Relaxed point defects in Si4TeBr6 (I-4)

Each is one defect in a periodic cell, named by the atoms that it adds and removes. Nearby atoms may have rearranged, and its site needn't be the most stable one. Unless it was free, the lattice is the bulk crystal's, which may come from another functional.

One interstitial H atom (Br36HSi24Te6, charge +1), relaxed in r2SCAN+rVV10:
67
Lattice="-10.7769 0 0 0 10.7769 0 -5.3885 5.3885 -21.4908" pbc="T T T"
Si -14.456 6.688 -20.335
Si -6.711 14.603 -20.315
Br -9.178 6.539 -20.193
Br -11.981 14.747 -20.207
Br -14.829 12.082 -20.109
Br -6.36 9.119 -20.047
Br -13.21 7.921 -19.002
Br -7.983 13.422 -18.96
Te -5.183 5.257 -18.7
H -14.816 14.81 -18.722
Te -10.856 10.834 -17.287
Br -8.207 8.145 -16.931
Br -13.53 13.536 -16.778
Br -4.021 9.584 -15.752
Br -9.607 4.003 -15.716
Br -12.097 6.813 -15.66
Si -9.495 9.446 -15.655
Br -6.872 12.04 -15.695
Si -12.195 12.173 -15.61
Si -10.853 8.07 -14.323
Si -13.587 10.79 -14.337
Si -8.108 10.802 -14.333
Si -10.813 13.55 -14.317
Br -12.069 4.015 -12.994
Br -9.583 6.839 -13.003
Si -12.232 9.425 -13.004
Br -6.855 9.533 -13.034
Br -4.062 12.042 -13.019
Si -9.45 12.181 -12.998
Br -13.551 8.127 -11.785
Br -8.142 13.48 -11.767
Te -10.87 10.83 -11.399
Te -5.523 5.535 -10.117
Br -2.855 2.825 -9.775
Br -8.189 8.234 -9.684
Br -12.279 6.75 -8.553
Si -4.133 4.138 -8.527
Br -9.451 4.285 -8.529
Si -6.872 6.917 -8.479
Br -4.24 9.51 -8.52
Br -6.757 12.298 -8.486
Si -5.494 2.784 -7.186
Si -8.233 5.532 -7.168
Si -2.749 5.502 -7.223
Si -5.474 8.27 -7.17
Si -6.857 4.153 -5.865
Br -1.517 4.252 -5.87
Si -4.084 6.886 -5.89
Br -4.246 1.567 -5.816
Br -9.493 6.767 -5.828
Br -6.703 9.497 -5.791
Br -2.72 8.145 -4.66
Br -8.129 2.818 -4.615
Te -5.431 5.494 -4.26
Te -10.581 10.624 -2.999
Br -2.421 2.6 -2.637
Br -7.953 7.86 -2.543
Br -6.623 1.023 -1.496
Si -1.151 1.274 -1.406
Br -1.122 6.612 -1.365
Si -9.251 9.217 -1.379
Br -3.793 9.452 -1.416
Br -9.306 3.924 -1.309
Si -10.56 2.622 -0.058
Si -10.64 7.865 -0.064
Si -7.813 10.565 -0.112
Si -2.574 10.724 -0.096

One interstitial H atom (Br36HSi24Te6, charge -1), loosely relaxed in r2SCAN+rVV10:
67
Lattice="-10.7769 0 0 0 10.7769 0 -5.3885 5.3885 -21.4908" pbc="T T T"
Si -5.41 8.16 -21.393
Si -13.496 5.573 -21.26
Br -14.97 12.093 -20.263
Br -9.445 6.561 -20.204
Br -12.759 9.03 -20.244
Br -6.79 9.465 -20.234
Si -6.998 14.544 -20.163
Si -14.36 7.427 -20.105
Br -12.272 15.039 -19.942
Br -8.384 13.101 -19.14
Te -5.587 5.236 -18.859
H -14.565 7.336 -18.639
Te -10.821 10.743 -17.283
Br -8.09 8.097 -16.925
Br -13.578 13.364 -16.876
Br -11.99 6.802 -15.785
Br -9.589 14.698 -15.75
Si -9.39 9.4 -15.691
Br -4.012 9.477 -15.695
Br -6.795 12.033 -15.672
Si -12.209 12.108 -15.672
Si -10.759 8.013 -14.399
Si -13.535 10.709 -14.35
Si -8.053 10.781 -14.357
Si -10.833 13.491 -14.38
Br -9.536 6.741 -13.054
Si -12.157 9.33 -13.06
Si -9.444 12.146 -13.056
Br -12.061 3.975 -13.027
Br -6.844 9.545 -12.963
Br -3.986 11.924 -12.956
Br -13.424 8.006 -11.795
Br -8.175 13.456 -11.775
Te -10.804 10.738 -11.45
Te -5.433 5.367 -10.028
Br -2.715 2.722 -9.696
Br -8.161 7.99 -9.664
Br -12.165 6.62 -8.464
Br -4.219 9.341 -8.534
Si -4.007 4.013 -8.428
Br -9.385 4.096 -8.355
Si -6.822 6.736 -8.407
Br -6.624 12.209 -8.446
Si -5.36 2.652 -7.091
Si -2.658 5.403 -7.115
Si -5.433 8.12 -7.135
Si -8.124 5.355 -7.035
Si -4.022 6.794 -5.822
Br -6.647 9.367 -5.77
Br -4.113 12.165 -5.776
Si -6.711 4.009 -5.742
Br -1.453 4.179 -5.722
Br -9.337 6.584 -5.652
Br -2.695 8.168 -4.7
Br -7.985 2.676 -4.515
Te -5.34 5.423 -4.153
Te -10.735 10.813 -2.828
Br -2.691 2.595 -2.382
Br -8.018 8.274 -2.248
Br -9.825 3.925 -1.558
Br -1.113 6.847 -1.637
Br -4.073 9.567 -1.519
Br -6.841 1.116 -1.37
Si -1.366 1.277 -1.135
Si -9.458 9.529 -1.066
Si -0.112 8.004 -0.013
Si -2.826 10.614 0.002

One interstitial H atom (Br36HSi24Te6, atomic moments summing to 0.5 μB), loosely relaxed in r2SCAN+rVV10:
67
Lattice="-10.7769 0 0 0 10.7769 0 -5.3885 5.3885 -21.4908" pbc="T T T"
Si -5.405 8.21 -21.449
Si -13.477 5.606 -21.317
Br -12.74 9.071 -20.279
Si -14.32 7.498 -20.189
Br -6.781 9.438 -20.21
Br -14.977 12.116 -20.226
Si -7.045 14.471 -20.2
Br -9.407 6.512 -20.112
Br -12.366 15.1 -19.876
Br -8.413 13.062 -19.179
Te -5.649 5.1 -18.744
H -14.55 7.341 -18.743
Te -10.818 10.74 -17.27
Br -8.087 8.132 -16.898
Br -13.551 13.35 -16.851
Br -11.984 6.8 -15.794
Si -9.406 9.416 -15.65
Br -4.012 9.477 -15.702
Br -6.798 12.03 -15.668
Br -9.595 14.692 -15.746
Si -12.189 12.085 -15.633
Si -10.765 7.998 -14.38
Si -10.828 13.493 -14.351
Si -13.544 10.696 -14.331
Si -8.047 10.787 -14.328
Br -9.521 6.731 -13.059
Br -12.07 3.983 -13.029
Si -12.156 9.324 -13.043
Br -6.832 9.538 -12.961
Br -3.987 11.934 -12.959
Si -9.447 12.141 -13.025
Br -13.426 8 -11.792
Br -8.182 13.45 -11.751
Te -10.806 10.725 -11.425
Te -5.428 5.368 -10.048
Br -2.713 2.726 -9.697
Br -8.153 7.991 -9.67
Br -12.161 6.632 -8.457
Br -4.209 9.343 -8.528
Si -4.007 4.019 -8.438
Br -9.387 4.094 -8.358
Si -6.814 6.734 -8.421
Br -6.622 12.207 -8.448
Si -5.354 2.649 -7.103
Si -8.127 5.361 -7.052
Si -2.652 5.403 -7.123
Si -5.434 8.125 -7.143
Si -6.71 4.011 -5.766
Si -4.029 6.787 -5.835
Br -6.651 9.374 -5.778
Br -4.11 12.162 -5.78
Br -1.446 4.179 -5.725
Br -9.342 6.59 -5.665
Br -2.71 8.151 -4.68
Br -7.984 2.677 -4.532
Te -5.347 5.418 -4.165
Te -10.765 10.804 -2.872
Br -2.725 2.597 -2.361
Br -8.016 8.266 -2.253
Br -9.847 3.964 -1.614
Br -1.156 6.861 -1.571
Br -6.784 1.1 -1.393
Br -4.056 9.529 -1.433
Si -1.353 1.298 -1.177
Si -9.445 9.556 -1.126
Si -0.059 8.012 -0.038
Si -2.808 10.655 0
